Relaxed crystal structures

KIn5S8 (C2/m), relaxed in r2SCAN:
{"group": "C2/m", "cell": {"a": 19.101, "b": 3.878, "c": 9.314, "beta": 103.46}, "sites": [["K", "2a", 0, 0, 0], ["In", "2d", 0, 0.5, 0.5], ["In", "4i", 0.145, 0, 0.4091], ["In", "4i", 0.2129, 0, 0.8379], ["S", "4i", 0.0857, 0, 0.6242], ["S", "4i", 0.2618, 0, 0.3454], ["S", "4i", 0.3355, 0, 0.0251], ["S", "4i", 0.4314, 0, 0.7159]]}

CuIn5Se8 (P-4), relaxed in r2SCAN:
{"group": "P-4", "cell": {"a": 5.824, "c": 11.585}, "sites": [["Cu", "1a", 0, 0, 0], ["In", "1d", 0.5, 0.5, 0.5], ["In", "1b", 0, 0, 0.5], ["In", "1c", 0.5, 0.5, 0], ["In", "2g", 0, 0.5, 0.2287], ["Se", "4h", 0.2606, 0.2136, 0.1261], ["Se", "4h", 0.7688, 0.7309, 0.638]]}

Hg2In4SeS7 (R3m), relaxed in r2SCAN:
{"group": "R3m", "cell": {"a": 7.78, "c": 19.079}, "sites": [["Hg", "3a", 0, 0, 0.116], ["Hg", "3a", 0, 0, 0.8772], ["In", "3a", 0, 0, 0.5026], ["In", "9b", 0.501, 0.499, 0.0017], ["Se", "3a", 0, 0, 0.2565], ["S", "3a", 0, 0, 0.7417], ["S", "9b", 0.1819, 0.8181, 0.0809], ["S", "9b", 0.8196, 0.1804, 0.9218]]}

MgCdIn4Se8 (F-43m), relaxed in r2SCAN:
{"group": "F-43m", "cell": {"a": 11.39}, "sites": [["Mg", "4a", 0, 0, 0], ["Cd", "4d", 0.75, 0.75, 0.75], ["In", "16e", 0.3745, 0.3745, 0.3745], ["Se", "16e", 0.1322, 0.1322, 0.1322], ["Se", "16e", 0.6158, 0.6158, 0.6158]]}
